Relaxed structures from a DFT study of Ti(HN(CH3)2)(N(CH3)2)2CpN adsorbed on N/Ti-terminated TiN(100)

They can include metastable forms and reference structures, such as a clean host or a free molecule. Learned potentials proposed many of the starting structures, and made any amorphous part.

A slab (C11H24N64Ti61), relaxed in rev-vdW-DF2 with the first 60 atoms held:
160
Lattice="12.3329 0 0 -5.8037 10.882 0 0 0 27.5" pbc="T T F"
N 0.01 0 6
Ti 7.627 0.363 6
N 2.912 0.726 6
Ti 10.529 1.088 6
N 5.814 1.451 6
Ti 1.098 1.814 6
N 8.716 2.176 6
Ti 4 2.539 6
N -0.715 2.902 6
Ti 6.902 3.265 6
N 2.186 3.627 6
Ti 9.804 3.99 6
N 5.088 4.353 6
Ti 0.373 4.715 6
N 7.99 5.078 6
Ti 3.275 5.441 6
N -1.441 5.804 6
Ti 6.177 6.167 6
N 1.461 6.529 6
Ti -3.255 6.892 6
N 4.363 7.255 6
Ti -0.353 7.617 6
N 7.265 7.98 6
Ti 2.549 8.343 6
N -2.166 8.706 6
Ti 5.451 9.068 6
N 0.736 9.431 6
Ti -3.98 9.794 6
N 3.637 10.156 6
Ti -1.078 10.519 6
Ti 0.01 0 8.115
N 7.627 0.363 8.115
Ti 2.912 0.726 8.115
N 10.529 1.088 8.115
Ti 5.814 1.451 8.115
N 1.098 1.814 8.115
Ti 8.716 2.176 8.115
N 4 2.539 8.115
Ti -0.715 2.902 8.115
N 6.902 3.265 8.115
Ti 2.186 3.627 8.115
N 9.804 3.99 8.115
Ti 5.088 4.353 8.115
N 0.373 4.715 8.115
Ti 7.99 5.078 8.115
N 3.275 5.441 8.115
Ti -1.441 5.804 8.115
N 6.177 6.167 8.115
Ti 1.461 6.529 8.115
N -3.255 6.892 8.115
Ti 4.363 7.255 8.115
N -0.353 7.617 8.115
Ti 7.265 7.98 8.115
N 2.549 8.343 8.115
Ti -2.166 8.706 8.115
N 5.451 9.068 8.115
Ti 0.736 9.431 8.115
N -3.98 9.794 8.115
Ti 3.637 10.156 8.115
N -1.078 10.519 8.115
Ti 7.631 0.367 10.226
N 2.908 0.727 10.248
Ti 10.571 1.089 10.237
N 5.812 1.451 10.245
Ti 1.059 1.794 10.236
Ti 3.998 2.544 10.228
Ti 6.898 3.267 10.224
N 2.18 3.616 10.246
Ti 9.822 3.973 10.243
N 5.086 4.354 10.245
Ti 0.363 4.694 10.224
N 7.995 5.076 10.247
Ti 3.273 5.436 10.226
N -1.442 5.8 10.243
Ti 6.172 6.165 10.225
N 1.46 6.523 10.241
Ti -3.253 6.891 10.225
N 4.366 7.264 10.246
Ti -0.35 7.613 10.223
N 7.264 7.98 10.249
Ti 2.551 8.344 10.223
Ti 5.471 9.105 10.225
N 0.737 9.431 10.243
Ti -4.015 9.813 10.222
N 3.641 10.164 10.242
Ti -1.075 10.516 10.224
N 0.009 0.002 10.25
N 8.723 2.173 10.251
N -0.716 2.902 10.27
N -2.173 8.709 10.25
Ti 2.909 0.719 12.234
Ti 5.809 1.451 12.243
Ti 2.201 3.643 12.249
Ti 5.093 4.348 12.242
Ti 7.986 5.084 12.24
Ti -1.444 5.803 12.243
Ti 1.46 6.541 12.229
Ti 4.356 7.237 12.233
Ti 7.265 7.987 12.24
Ti -2.157 8.698 12.238
Ti 0.733 9.432 12.235
Ti 3.638 10.151 12.235
N 1.107 1.806 12.332
Ti 8.7 2.185 12.251
N 0.379 4.728 12.32
N 5.448 9.06 12.349
N 7.625 0.36 12.366
N 10.513 1.09 12.359
N 3.997 2.536 12.393
Ti -0.703 2.901 12.419
N 6.899 3.266 12.383
N 9.797 3.993 12.386
N 3.274 5.444 12.395
N 6.174 6.17 12.392
N -3.256 6.895 12.394
N -0.352 7.618 12.394
N 2.553 8.342 12.387
N -3.973 9.789 12.365
N -1.08 10.516 12.393
Ti 0.003 0.002 12.725
H 1.499 4.081 14.444
N 12.246 0.095 14.551
H 9.285 2.58 14.569
H -0.558 5.24 14.64
H 1.561 2.287 14.74
N -0.402 3.112 14.678
H 7.394 0.618 14.787
H 3.347 9.869 14.766
C 1.034 3.216 14.988
H -2.091 4.378 15.001
H 4.861 8.924 14.991
C -1.006 4.359 15.16
C 8.971 2.055 15.479
C 3.982 9.344 15.498
C 7.885 1.139 15.606
Ti 11.381 1.169 15.665
H 3.369 8.533 15.936
H 1.208 3.434 16.058
H 1.745 0.034 16.245
H -0.807 4.527 16.238
N 4.42 10.307 16.519
C 9.298 2.508 16.801
H 3.566 10.743 16.915
C 7.593 0.993 16.971
N 0.285 1.257 17.135
H 9.971 3.323 17.051
C 1.591 0.62 17.159
H 2.403 1.371 17.245
H 6.087 9.219 17.226
H 6.825 0.343 17.391
C 5.13 9.604 17.604
C 8.469 1.831 17.709
H 4.529 8.756 17.982
H -4.115 10.829 18.037
C 0.059 1.997 18.364
H -0.942 2.445 18.385
H 5.329 10.3 18.426
H 0.809 2.805 18.494
H 8.49 1.94 18.793
H 0.151 1.336 19.251

A slab (C11H24N64Ti61), relaxed in rev-vdW-DF2 with the first 60 atoms held:
160
Lattice="12.3329 0 0 -5.8037 10.882 0 0 0 27.5" pbc="T T F"
N 0.01 0 6
Ti 7.627 0.363 6
N 2.912 0.726 6
Ti 10.529 1.088 6
N 5.814 1.451 6
Ti 1.098 1.814 6
N 8.716 2.176 6
Ti 4 2.539 6
N -0.715 2.902 6
Ti 6.902 3.265 6
N 2.186 3.627 6
Ti 9.804 3.99 6
N 5.088 4.353 6
Ti 0.373 4.715 6
N 7.99 5.078 6
Ti 3.275 5.441 6
N -1.441 5.804 6
Ti 6.177 6.167 6
N 1.461 6.529 6
Ti -3.255 6.892 6
N 4.363 7.255 6
Ti -0.353 7.617 6
N 7.265 7.98 6
Ti 2.549 8.343 6
N -2.166 8.706 6
Ti 5.451 9.068 6
N 0.736 9.431 6
Ti -3.98 9.794 6
N 3.637 10.156 6
Ti -1.078 10.519 6
Ti 0.01 0 8.115
N 7.627 0.363 8.115
Ti 2.912 0.726 8.115
N 10.529 1.088 8.115
Ti 5.814 1.451 8.115
N 1.098 1.814 8.115
Ti 8.716 2.176 8.115
N 4 2.539 8.115
Ti -0.715 2.902 8.115
N 6.902 3.265 8.115
Ti 2.186 3.627 8.115
N 9.804 3.99 8.115
Ti 5.088 4.353 8.115
N 0.373 4.715 8.115
Ti 7.99 5.078 8.115
N 3.275 5.441 8.115
Ti -1.441 5.804 8.115
N 6.177 6.167 8.115
Ti 1.461 6.529 8.115
N -3.255 6.892 8.115
Ti 4.363 7.255 8.115
N -0.353 7.617 8.115
Ti 7.265 7.98 8.115
N 2.549 8.343 8.115
Ti -2.166 8.706 8.115
N 5.451 9.068 8.115
Ti 0.736 9.431 8.115
N -3.98 9.794 8.115
Ti 3.637 10.156 8.115
N -1.078 10.519 8.115
Ti 7.628 0.363 10.227
N 2.908 0.72 10.245
Ti 10.558 1.062 10.226
N 5.812 1.45 10.245
Ti 1.077 1.78 10.218
N 8.72 2.173 10.248
Ti 4.002 2.542 10.22
N -0.717 2.899 10.248
Ti 6.896 3.267 10.221
N 2.183 3.618 10.248
Ti 9.802 3.989 10.225
N 5.091 4.361 10.242
Ti 0.377 4.715 10.219
N 7.989 5.081 10.246
Ti 3.28 5.447 10.226
N -1.445 5.805 10.242
Ti 6.184 6.192 10.245
N 1.463 6.53 10.241
Ti -3.271 6.908 10.228
N 4.371 7.266 10.243
Ti -0.352 7.617 10.226
Ti 2.559 8.344 10.232
N -2.173 8.709 10.244
Ti 5.482 9.085 10.248
N 0.737 9.431 10.246
Ti -4.024 9.79 10.231
Ti -1.081 10.514 10.227
N 7.265 7.981 10.274
N 3.642 10.154 10.251
N -5.796 10.879 10.251
Ti 2.912 0.731 12.231
Ti 5.812 1.445 12.241
Ti 8.702 2.188 12.237
Ti -0.717 2.898 12.238
Ti 2.19 3.64 12.234
Ti 5.092 4.338 12.232
Ti 7.992 5.079 12.242
Ti -1.438 5.794 12.231
Ti 1.448 6.53 12.232
Ti -2.15 8.699 12.247
Ti 0.735 9.434 12.241
N 10.523 1.1 12.346
N 1.106 1.827 12.345
N -3.245 6.881 12.34
Ti 4.355 7.236 12.252
N -3.969 9.804 12.322
Ti 3.635 10.163 12.263
N 7.625 0.365 12.377
N 3.996 2.54 12.389
N 6.9 3.263 12.392
N 9.803 3.989 12.393
N 0.374 4.711 12.389
N 3.27 5.437 12.385
N 6.175 6.16 12.39
N -0.353 7.614 12.395
Ti 7.275 7.993 12.424
N 2.54 8.343 12.367
N 5.439 9.062 12.384
N -1.079 10.521 12.394
Ti 0.018 0.009 12.695
H 3.616 7.778 14.377
H 9.482 0.372 14.467
H -2.576 7.997 14.452
N -5.74 10.827 14.515
H 4.8 6.399 14.613
N 7.628 8.031 14.714
H -3.313 9.643 14.719
H 8.451 6.062 14.784
C -3.366 8.582 14.992
H 6.689 6.149 15.057
C 4.067 7.068 15.094
C 7.637 6.665 15.25
H 1.539 9.747 15.238
C 3.524 10.751 15.423
H 3.24 6.436 15.47
Ti 6.284 9.522 15.663
C 2.392 10.041 15.853
H -3.097 8.493 16.061
N 4.692 7.852 16.163
H 7.84 6.643 16.34
H 1.362 1.056 16.401
C 10.207 0.031 16.547
H 3.962 8.53 16.465
H 11.007 0.768 16.597
N -4.931 10.033 17.128
H 5.721 6.281 17.176
C 2.543 9.768 17.242
C 1.559 0.42 17.273
H 2.656 0.272 17.366
C 4.919 7.009 17.355
H 3.999 6.456 17.618
C 3.759 10.328 17.673
H 1.831 9.224 17.863
H 7.247 8.156 18.094
H 1.228 0.953 18.188
H 5.185 7.647 18.206
C -4.683 9.165 18.262
H -3.595 9.055 18.451
H 4.144 10.321 18.692
H 7.197 9.561 19.194
